Relaxed structures: Fddd TiGe2(001) on P63/mmc PtSn(10-11)

5 cells of TiGe2(001) on 4 of PtSn(10-11), with [010] along [1-210]; the film is strained by +4.2% and −3.9% in the plane and +0.0% along its normal. The learned potential PET-MAD placed the film on the substrate, for up to three pairs of terminations. DFT then relaxed up to 6 Å on each side of the interface, with the rest of the substrate held and the rest of the film rigid, and the same atoms of each slab alone.

The interface (60 Ge, 32 Pt, 32 Sn and 30 Ti atoms), relaxed in r2SCAN+rVV10:
154
Lattice="8.2561 0 0 -4.1281 13.0631 0 0 0 38.4" pbc="T T F"
Sn 2.068 1.332 7.611
Sn 6.196 1.332 7.611
Sn 0.004 7.864 7.611
Sn 4.132 7.864 7.611
Pt 0.005 3.107 7.927
Pt 4.133 3.107 7.927
Pt -2.059 9.639 7.927
Pt 2.069 9.639 7.927
Sn 2.068 4.75 8.052
Sn 6.196 4.75 8.052
Sn 0.004 11.282 8.052
Sn 4.132 11.282 8.052
Pt -0.002 0.631 9.248
Pt 4.126 0.631 9.248
Pt -2.066 7.163 9.248
Pt 2.062 7.163 9.248
Sn 0.002 3.113 10.566
Sn 4.13 3.113 10.566
Sn -2.062 9.645 10.566
Sn 2.066 9.645 10.566
Pt 2.065 4.928 10.831
Pt 6.193 4.928 10.831
Pt 0.001 11.46 10.831
Pt 4.129 11.46 10.831
Sn 2.066 0.193 11.036
Sn 6.194 0.193 11.036
Sn 0.002 6.724 11.036
Sn 4.13 6.724 11.036
Pt 2.064 2.618 12.298
Pt 6.192 2.618 12.298
Pt 0 9.149 12.298
Pt 4.128 9.149 12.298
Sn 2.069 5.101 13.527
Sn 6.155 5.114 13.528
Sn 0.006 11.562 13.567
Sn 4.122 11.569 13.576
Pt 2.086 0.328 13.799
Pt 6.18 0.28 13.758
Pt 0.011 6.902 13.804
Pt 4.119 6.918 13.833
Sn -0.006 2.081 13.962
Sn 4.142 2.098 14.131
Sn -2.062 8.673 14.092
Sn 2.067 8.669 14.057
Pt -0.045 4.551 15.159
Pt 4.12 4.576 15.238
Pt 2.04 10.982 15.329
Pt -2.048 11.084 15.271
Sn 6.181 0.471 16.462
Sn -0.054 7.222 16.479
Sn 4.145 7.178 16.547
Sn 2.132 0.437 16.573
Pt -0.023 2.198 16.625
Sn 1.999 3.87 16.798
Pt 4.135 2.369 16.934
Sn 6.232 4.079 16.955
Pt -2.105 8.968 17.048
Sn 4.126 10.74 17.023
Sn 0.008 10.618 17.098
Pt 2.004 6.256 17.733
Pt 2.149 9.104 17.861
Pt 6.211 6.461 18.135
Pt 0.126 13.062 18.238
Pt -0.003 0.02 18.314
Ge -0.298 2.314 19.147
Ge 3.878 3.248 19.406
Ge 1.172 4.233 19.83
Ge 4.456 5.884 19.752
Ti -1.969 9.169 19.812
Ti 2.195 1.331 19.906
Ge 5.551 1.359 19.856
Ge -0.451 6.618 19.906
Ge 0.684 9.119 19.9
Ge 3.647 9.236 19.884
Ge -0.708 11.584 19.907
Ti 2.141 11.652 19.882
Ti 6.331 4.089 19.97
Ge -3.307 11.577 19.98
Ti 2.178 6.842 20.084
Ge 2.916 0.04 22.026
Ge 5.702 0.08 22.038
Ge 1.518 2.675 22.015
Ge -1.343 7.821 22.017
Ti 0.162 0.05 22.068
Ti 4.299 2.595 22.067
Ge 7.068 2.723 22.083
Ti 0.151 5.319 22.106
Ge 2.878 5.306 22.098
Ge 5.662 5.298 22.095
Ti 4.223 7.933 22.115
Ti 0.182 10.539 22.111
Ge 2.884 10.459 22.061
Ge 1.484 7.974 22.198
Ge -2.544 10.428 22.162
Ge 0.836 1.356 24.258
Ge 3.61 1.365 24.259
Ti 6.353 1.37 24.26
Ge -0.523 3.984 24.274
Ti 2.208 3.977 24.257
Ge 4.938 3.96 24.261
Ti -1.933 6.588 24.279
Ge 0.798 6.58 24.302
Ge 3.59 6.589 24.276
Ge -0.531 9.209 24.266
Ti 2.211 9.237 24.302
Ge 4.917 9.168 24.301
Ti -1.898 11.845 24.264
Ge 0.84 11.813 24.293
Ge 3.622 11.835 24.254
Ti 4.278 0.066 26.448
Ti 0.15 2.678 26.448
Ti 4.278 5.291 26.448
Ti 0.15 7.904 26.448
Ti 4.278 10.516 26.448
Ge 1.566 0.065 26.457
Ge 6.989 0.065 26.457
Ge 2.861 2.678 26.457
Ge 5.694 2.678 26.457
Ge -1.268 5.29 26.457
Ge 1.566 5.29 26.457
Ge 2.861 7.903 26.457
Ge 5.694 7.903 26.457
Ge -1.267 10.516 26.457
Ge 1.566 10.515 26.457
Ti 2.209 1.374 28.632
Ge 4.909 1.35 28.604
Ge 7.767 1.398 28.602
Ge 0.781 3.963 28.604
Ge 3.639 4.01 28.602
Ti 6.337 3.987 28.632
Ge -0.489 6.623 28.602
Ti 2.209 6.6 28.632
Ge 4.909 6.575 28.604
Ti -1.919 9.212 28.632
Ge 0.781 9.188 28.604
Ge 3.639 9.236 28.602
Ge -3.347 11.801 28.604
Ge -0.489 11.848 28.602
Ti 2.209 11.825 28.632
Ti 0.148 0.072 30.664
Ti 4.276 2.684 30.664
Ti 0.148 5.297 30.664
Ti 4.276 7.909 30.664
Ti 0.148 10.522 30.664
Ge 5.596 0.21 30.843
Ge 7.07 2.537 30.836
Ge 1.468 2.823 30.843
Ge 2.942 5.15 30.836
Ge 5.596 5.435 30.843
Ge -1.186 7.762 30.836
Ge 1.468 8.048 30.843
Ge 2.942 10.375 30.836
Ge -2.66 10.661 30.843
Ge -1.186 12.988 30.836

The strained slab of Fddd TiGe2(001) alone (60 Ge and 30 Ti atoms), relaxed in r2SCAN+rVV10:
90
Lattice="8.2561 0 0 -4.1281 13.0631 0 0 0 25.6" pbc="T T F"
Ge 3.895 3.062 7.007
Ge 0.498 4.91 7.003
Ge 5.6 1.242 7.315
Ge -1.221 6.719 7.314
Ge 0.066 2.345 7.453
Ge 4.343 5.63 7.454
Ge 1.029 9.198 7.492
Ge -0.759 11.823 7.492
Ge 3.647 9.226 7.615
Ge -3.377 11.81 7.614
Ti 2.317 1.185 7.677
Ti 2.089 6.778 7.677
Ti -1.851 9.328 7.709
Ti 2.123 11.693 7.71
Ti 6.329 3.981 7.755
Ge 5.667 0.129 9.716
Ge 1.624 2.616 9.687
Ti 4.326 2.575 9.7
Ge 2.776 5.336 9.682
Ti 0.073 5.384 9.697
Ge -1.267 7.83 9.717
Ti 0.135 0.026 9.825
Ge 2.925 0.006 9.797
Ge 7.011 2.658 9.789
Ge 5.647 5.295 9.794
Ti 4.263 7.932 9.821
Ge 1.474 7.951 9.797
Ge 2.866 10.447 9.781
Ti 0.136 10.51 9.754
Ge -2.593 10.576 9.778
Ge 0.822 1.369 11.94
Ge 3.617 1.384 11.95
Ge 4.93 3.947 11.936
Ge -0.527 4.007 11.934
Ti 2.202 3.978 11.881
Ge 0.785 6.57 11.949
Ge 3.579 6.585 11.937
Ge -0.545 9.224 11.949
Ge 0.819 11.793 11.949
Ti 6.357 1.354 11.95
Ti -1.955 6.602 11.951
Ti 2.197 9.198 11.971
Ge 4.938 9.195 11.965
Ti -1.924 11.821 11.971
Ge 3.591 11.822 11.966
Ge 1.554 0.058 14.131
Ti 4.266 0.059 14.122
Ge 6.976 0.058 14.131
Ti 0.138 2.671 14.122
Ge 2.848 2.671 14.131
Ge 5.682 2.671 14.131
Ge -1.28 5.283 14.131
Ge 1.554 5.283 14.131
Ti 4.266 5.284 14.122
Ti 0.138 7.896 14.122
Ge 2.848 7.896 14.131
Ge 5.682 7.896 14.131
Ge -1.28 10.508 14.131
Ge 1.554 10.508 14.131
Ti 4.266 10.509 14.122
Ge 4.897 1.343 16.278
Ti 2.197 1.367 16.306
Ge 7.755 1.391 16.276
Ge 0.769 3.956 16.278
Ge 3.627 4.003 16.276
Ti 6.325 3.98 16.306
Ge -0.501 6.616 16.276
Ti 2.197 6.592 16.306
Ge 4.897 6.568 16.278
Ti -1.931 9.205 16.306
Ge 0.769 9.181 16.278
Ge 3.626 9.229 16.276
Ge -3.359 11.793 16.278
Ge -0.501 11.841 16.276
Ti 2.197 11.818 16.306
Ti 0.136 0.064 18.338
Ti 4.264 2.677 18.338
Ti 0.136 5.29 18.338
Ti 4.264 7.902 18.338
Ti 0.136 10.515 18.338
Ge 5.584 0.203 18.517
Ge 7.058 2.53 18.509
Ge 1.456 2.816 18.517
Ge 2.93 5.143 18.509
Ge 5.584 5.428 18.517
Ge -1.198 7.755 18.509
Ge 1.456 8.041 18.517
Ge 2.93 10.368 18.509
Ge -2.672 10.653 18.517
Ge -1.198 12.98 18.509

The interface (60 Ge, 32 Pt, 32 Sn and 30 Ti atoms), relaxed in r2SCAN+rVV10:
154
Lattice="8.2561 0 0 -4.1281 13.0631 0 0 0 38.4" pbc="T T F"
Pt 0.002 5.433 7.477
Pt 4.13 5.433 7.477
Pt -2.062 11.964 7.477
Pt 2.066 11.964 7.477
Sn 2.069 1.312 8.331
Sn 6.197 1.312 8.331
Sn 0.005 7.844 8.331
Sn 4.133 7.844 8.331
Pt 0.005 3.011 8.727
Pt 4.133 3.011 8.727
Pt -2.059 9.542 8.727
Pt 2.069 9.542 8.727
Sn 2.068 4.789 8.929
Sn 6.197 4.789 8.929
Sn 0.004 11.32 8.929
Sn 4.133 11.32 8.929
Pt 0 0.706 10.18
Pt 4.128 0.706 10.18
Pt -2.064 7.238 10.18
Pt 2.064 7.238 10.18
Sn 0.003 3.142 11.418
Sn 4.131 3.142 11.418
Sn -2.061 9.673 11.418
Sn 2.067 9.673 11.418
Pt 2.066 4.931 11.665
Pt 6.194 4.931 11.665
Pt 0.002 11.463 11.665
Pt 4.13 11.463 11.665
Sn 2.066 0.189 11.889
Sn 6.194 0.189 11.889
Sn 0.002 6.721 11.889
Sn 4.13 6.721 11.889
Pt 0.036 9.159 13.137
Pt 4.102 9.157 13.13
Pt 2.072 2.64 13.155
Pt 6.191 2.619 13.171
Sn 2.073 5.106 14.35
Sn 6.195 5.111 14.349
Sn 0.028 11.607 14.393
Sn 4.103 11.585 14.392
Pt 6.209 0.31 14.615
Pt 2.059 0.367 14.615
Pt 0.026 6.884 14.635
Pt 4.119 6.91 14.65
Sn -2.055 8.697 14.793
Sn 0.004 2.08 14.98
Sn 4.134 2.084 14.976
Sn 2.066 8.677 15.004
Pt 0.011 4.513 16.04
Pt 4.126 4.557 16.035
Pt -2.069 11.153 16.068
Pt 2.059 11.101 16.255
Sn 2.039 0.551 17.329
Sn 6.22 0.557 17.356
Sn 0.009 7.002 17.393
Sn 4.103 6.995 17.426
Pt -2.088 8.694 17.503
Sn 6.196 4.102 17.617
Sn 2.075 4.252 17.729
Sn -0.077 10.486 17.718
Pt 4.119 2.267 17.833
Sn 4.201 10.529 17.756
Pt 2.062 8.739 18.031
Pt 0.023 2.294 18.094
Ge 7.457 0.887 19.991
Ge 4.804 0.986 19.957
Ge 4.846 5.972 19.99
Ge -0.722 6.275 20.013
Ti 2.087 6.283 19.968
Ti 2.1 11.413 19.991
Ge -3.248 11.62 20.046
Ti 2.135 1.103 20.127
Ge 3.538 3.545 20.074
Ge 0.737 3.666 20.11
Ge 0.627 8.742 20.142
Ti -2.028 8.802 20.116
Ge 3.516 8.832 20.112
Ge -0.605 11.651 20.073
Ti 6.187 3.482 20.251
Ti 0.006 4.921 22.244
Ge 2.754 4.943 22.21
Ge 1.459 7.509 22.228
Ti 4.181 7.507 22.238
Ge 2.741 10.145 22.202
Ge -2.694 10.177 22.233
Ge 1.428 12.71 22.243
Ti 4.171 12.756 22.236
Ge 6.911 2.248 22.316
Ge 1.431 2.297 22.272
Ti 4.175 2.268 22.308
Ge 5.56 4.906 22.301
Ge -1.372 7.506 22.276
Ti 0.028 10.15 22.274
Ge -1.362 12.796 22.304
Ti 2.099 3.613 24.427
Ge 0.705 6.202 24.442
Ge 3.492 6.225 24.435
Ge -0.635 8.839 24.444
Ti 2.1 8.832 24.424
Ge 4.832 8.823 24.431
Ti -2.034 11.439 24.445
Ge 0.704 11.429 24.444
Ge 3.489 11.449 24.431
Ge 0.699 0.974 24.456
Ge 3.502 1.003 24.474
Ti 6.222 0.973 24.454
Ge -0.634 3.612 24.454
Ge 4.821 3.597 24.456
Ti 6.228 6.212 24.456
Ti 0.035 2.295 26.617
Ge 2.745 2.295 26.626
Ge 5.579 2.294 26.626
Ge -1.383 4.907 26.626
Ge 1.451 4.907 26.626
Ti 4.163 4.908 26.617
Ti 0.035 7.52 26.617
Ge 2.745 7.52 26.626
Ge 5.579 7.519 26.626
Ge -1.383 10.132 26.626
Ge 1.451 10.132 26.626
Ti 4.163 10.133 26.617
Ge -2.677 12.745 26.626
Ti 0.035 12.745 26.617
Ge 2.745 12.745 26.626
Ti 2.094 0.991 28.801
Ge 4.794 0.967 28.773
Ge 7.652 1.014 28.771
Ge 0.666 3.579 28.773
Ge 3.523 3.627 28.771
Ti 6.222 3.604 28.801
Ge -0.605 6.24 28.771
Ti 2.094 6.216 28.801
Ge 4.794 6.192 28.773
Ti -2.034 8.829 28.801
Ge 0.666 8.805 28.773
Ge 3.523 8.852 28.771
Ge -3.462 11.417 28.773
Ti 2.094 11.441 28.801
Ge -0.605 11.465 28.771
Ti 4.161 2.301 30.832
Ti 0.033 4.913 30.832
Ti 4.161 7.526 30.832
Ti 0.033 10.139 30.832
Ti 4.161 12.751 30.832
Ge 6.955 2.154 31.004
Ge 1.353 2.439 31.012
Ge 2.827 4.766 31.004
Ge 5.481 5.052 31.012
Ge -1.301 7.379 31.004
Ge 1.353 7.665 31.012
Ge 2.827 9.992 31.004
Ge -2.775 10.277 31.012
Ge -1.301 12.604 31.004
Ge 1.353 12.89 31.012
